Relaxed structures from a DFT study of the reaction O-H* + O-Hf(C5H5)(NMe2)2* → (O)2Hf(C5H5)(NMe2)* + HNMe2 (later ligand exchange; following O-H* + HfCp(NMe2)3 → O-Hf(C5H5)(NMe2)2* + HNMe2; the grafted Hf is bonded to two O of the surface) on hydroxylated monoclinic ZrO2(-111), with 4.5 bridging OH per nm²

They can include metastable forms and reference structures, such as a clean host or a free molecule. Learned potentials proposed many of the starting structures, and made any amorphous part.

A slab (C7H21HfNO78Zr36), relaxed in r2SCAN+rVV10 with the first 45 atoms held:
144
Lattice="11.9703 0 0 -4.9808 11.1149 0 0 0 27.5" pbc="T T F"
H 0.136 2.003 6.001
H 6.455 5.707 6.001
H 0.808 9.414 6
H 7.439 2.71 6.131
H 1.79 6.416 6.131
H -3.862 10.115 6.135
O -0.314 2.757 6.399
O 6.005 6.461 6.4
O 0.357 10.167 6.4
O 7.946 3.331 6.665
O 2.297 7.037 6.664
O -3.355 10.739 6.665
O 10.665 0.424 7.316
O 5.014 4.129 7.315
O -0.636 7.834 7.316
O 4.15 0.677 7.63
O 8.146 0.699 7.563
Zr 9.684 2.355 7.648
O -1.501 4.382 7.631
O 2.496 4.404 7.561
Zr 4.033 6.059 7.648
O -3.154 8.109 7.562
O 4.819 8.087 7.63
Zr -1.617 9.764 7.648
Zr 3.741 2.632 8.046
Zr -1.91 6.337 8.046
Zr 4.411 10.042 8.046
Zr 6.226 0.108 8.101
Zr 0.575 3.813 8.1
Zr 6.894 7.518 8.101
O 1.75 2.014 8.175
O 8.07 5.719 8.178
O 2.42 9.424 8.178
Zr 0.501 0.4 8.405
Zr 6.821 4.106 8.405
Zr 1.17 7.811 8.405
O 5.89 2.14 8.743
O 0.24 5.845 8.743
O 6.559 9.55 8.743
O -0.659 2.231 9.026
O 5.661 5.936 9.027
O 0.01 9.641 9.027
O 8.57 3.07 9.241
O 2.919 6.775 9.241
O -2.731 10.48 9.24
O 3.79 2.999 9.999
O -1.843 6.734 9.983
O 4.461 10.421 9.979
O 6.677 0.199 10.306
O 1.041 3.888 10.329
O 7.345 7.597 10.306
O 0.25 0.326 10.539
O 6.559 4.018 10.55
O 0.913 7.717 10.543
Zr 6.23 9.439 10.84
Zr 5.554 2.032 10.851
Zr -0.089 5.736 10.852
O 4.239 0.462 11.033
O -1.4 4.177 11.015
O 4.921 7.873 11.052
Zr 0.4 9.737 11.122
Zr -0.28 2.339 11.172
Zr 6.039 6.043 11.198
Zr 8.617 3.571 11.254
Zr 2.979 7.242 11.268
Zr -2.69 10.954 11.281
O 9.735 1.75 11.399
O 4.082 5.412 11.413
O -1.541 9.144 11.448
Zr 8.429 0.177 11.568
Zr 2.775 3.844 11.608
Zr -2.881 7.579 11.567
O 1.775 1.849 11.932
O 8.11 5.596 11.868
O 2.469 9.273 11.858
O 7.303 2.001 12.108
O 1.652 5.685 12.119
O -4.009 9.402 12.067
O -1.112 6.605 12.439
O 5.241 10.397 12.401
O 4.543 2.873 12.474
O 0.506 10.3 13.125
O -0.225 2.811 13.203
O 6.069 6.429 13.221
O 8.993 3.675 13.392
O 3.355 7.346 13.421
O -2.394 11.028 13.487
O 8.099 0.045 13.663
O 2.449 3.731 13.726
O -3.166 7.486 13.673
Zr 7.816 5.487 14.02
Zr 2.233 9.162 13.993
Zr 1.507 1.765 14.079
O 0.903 7.62 14.192
Zr 7.792 2.09 14.315
O 6.586 3.853 14.288
Zr 2.085 5.78 14.328
Zr 4.592 3.257 14.423
Zr -1.073 7.03 14.374
Zr -3.612 9.423 14.409
Zr 5.234 10.653 14.355
O 6.332 8.815 14.505
O 0.279 0.142 14.566
Zr -0.554 10.961 14.647
O 9.827 1.524 14.802
Zr -1.353 3.591 14.772
O 0.148 5.231 14.787
O 5.871 1.48 14.873
O 4.163 5.197 14.916
Zr 4.951 7.253 14.904
O -1.461 9.07 14.93
O 3.335 1.674 15.135
O -2.324 5.522 15.121
O 3.938 9.211 15.133
O 6.863 6.275 15.725
O 1.098 9.97 15.727
O 0.343 2.629 15.78
O 8.668 3.176 16.031
O 2.83 6.879 16.003
H 1.627 10.622 16.198
H 0.076 1.864 16.302
H 2.336 7.631 16.347
H 8.179 3.935 16.371
O -3.734 9.01 16.392
Hf 7.479 7.448 17.167
H 5.767 10.02 17.209
N 5.437 7.948 17.414
H 4.089 9.572 17.6
C 5.142 9.33 17.785
H 9.193 4.857 17.935
H 4.804 6.004 17.952
H -1.424 7.176 17.955
H 3.593 7.248 18.194
C 4.662 7.04 18.269
C 8.885 5.762 18.436
C -2.362 6.982 18.457
H 5.351 9.511 18.849
C 7.712 5.939 19.204
C -3.081 7.905 19.245
H 4.955 7.13 19.323
H 6.946 5.196 19.373
H -2.806 8.935 19.419
C 7.707 7.27 19.692
H 6.946 7.715 20.315

A slab (C7H21HfNO78Zr36), relaxed in r2SCAN+rVV10 with the first 45 atoms held:
144
Lattice="11.9703 0 0 -4.9808 11.1149 0 0 0 27.5" pbc="T T F"
H 0.136 2.003 6.001
H 6.455 5.707 6.001
H 0.808 9.414 6
H 7.439 2.71 6.131
H 1.79 6.416 6.131
H -3.862 10.115 6.135
O -0.314 2.757 6.399
O 6.005 6.461 6.4
O 0.357 10.167 6.4
O 7.946 3.331 6.665
O 2.297 7.037 6.664
O -3.355 10.739 6.665
O 10.665 0.424 7.316
O 5.014 4.129 7.315
O -0.636 7.834 7.316
O 4.15 0.677 7.63
O 8.146 0.699 7.563
Zr 9.684 2.355 7.648
O -1.501 4.382 7.631
O 2.496 4.404 7.561
Zr 4.033 6.059 7.648
O -3.154 8.109 7.562
O 4.819 8.087 7.63
Zr -1.617 9.764 7.648
Zr 3.741 2.632 8.046
Zr -1.91 6.337 8.046
Zr 4.411 10.042 8.046
Zr 6.226 0.108 8.101
Zr 0.575 3.813 8.1
Zr 6.894 7.518 8.101
O 1.75 2.014 8.175
O 8.07 5.719 8.178
O 2.42 9.424 8.178
Zr 0.501 0.4 8.405
Zr 6.821 4.106 8.405
Zr 1.17 7.811 8.405
O 5.89 2.14 8.743
O 0.24 5.845 8.743
O 6.559 9.55 8.743
O -0.659 2.231 9.026
O 5.661 5.936 9.027
O 0.01 9.641 9.027
O 8.57 3.07 9.241
O 2.919 6.775 9.241
O -2.731 10.48 9.24
O 3.792 2.997 9.993
O -1.85 6.728 9.982
O 4.46 10.427 9.98
O 6.674 0.203 10.307
O 1.042 3.874 10.326
O 7.348 7.597 10.307
O 0.255 0.322 10.543
O 6.565 4.023 10.544
O 0.905 7.72 10.544
Zr 5.558 2.031 10.844
Zr -0.08 5.723 10.835
Zr 6.224 9.444 10.839
O 4.238 0.463 11.047
O -1.396 4.165 11.011
O 4.917 7.88 11.04
Zr -0.282 2.323 11.177
Zr 6.032 6.041 11.167
Zr 0.409 9.742 11.152
Zr 8.622 3.561 11.253
Zr 2.96 7.279 11.277
Zr -2.675 10.94 11.294
O 9.734 1.742 11.406
O 4.079 5.428 11.408
O -1.544 9.131 11.459
Zr 8.413 0.16 11.579
Zr 2.778 3.861 11.59
Zr -2.882 7.574 11.568
O 1.8 1.822 11.95
O 8.106 5.594 11.891
O 2.446 9.297 11.875
O 7.3 2.005 12.112
O 1.648 5.693 12.103
O -4.013 9.402 12.079
O 4.563 2.916 12.442
O -1.124 6.562 12.414
O 5.229 10.383 12.405
O -0.216 2.796 13.2
O 6.075 6.454 13.19
O 0.456 10.294 13.152
O 8.991 3.667 13.394
O 3.339 7.344 13.398
O -2.369 10.966 13.598
O 8.104 0.068 13.682
O 2.443 3.755 13.691
O -3.14 7.498 13.692
Zr 7.824 5.508 14.027
Zr 1.535 1.757 14.077
Zr 2.126 9.25 14.139
O 0.911 7.559 14.202
Zr 7.821 2.114 14.325
O 6.612 3.917 14.349
Zr 2.116 5.787 14.313
Zr -1.026 6.908 14.34
Zr 4.597 3.307 14.377
Zr -3.679 9.433 14.392
Zr 5.21 10.661 14.357
O 0.256 0.159 14.538
O 6.351 8.839 14.486
O 9.84 1.53 14.8
O 5.873 1.565 14.821
Zr -1.342 3.549 14.776
O 0.163 5.179 14.78
O 4.171 5.232 14.837
Zr 4.928 7.264 14.761
Zr -0.417 11.078 14.796
O 3.354 1.789 15.098
O -2.326 5.474 15.11
O -1.418 8.892 15.124
O 3.979 9.195 15.161
O 1.063 9.992 15.646
O 0.356 2.61 15.79
O 6.75 6.413 15.754
O 2.933 6.869 16.028
O 8.702 3.153 16.051
H 7.241 7.129 16.184
H 0.06 1.832 16.276
H 8.239 3.913 16.421
H 2.496 7.641 16.406
O -3.652 9.219 16.47
H -0.206 6.228 16.925
Hf -1.847 9.04 17.047
H 1.693 0.5 17.214
N -1.257 11.017 17.327
H 2.837 1.831 17.432
C 2.618 0.798 17.711
H 5.213 1.362 17.693
H 9.182 6.095 17.653
C -0.697 6.865 17.652
H 0.796 10.805 17.777
C 4.942 0.347 18.012
C -2.049 6.758 18.079
H 0.963 8.172 18.363
C -0.064 7.848 18.453
H 2.454 0.757 18.796
H 4.782 0.376 19.098
C -2.249 7.686 19.123
C -1.021 8.363 19.353
H -3.18 7.86 19.644
H -0.849 9.138 20.085
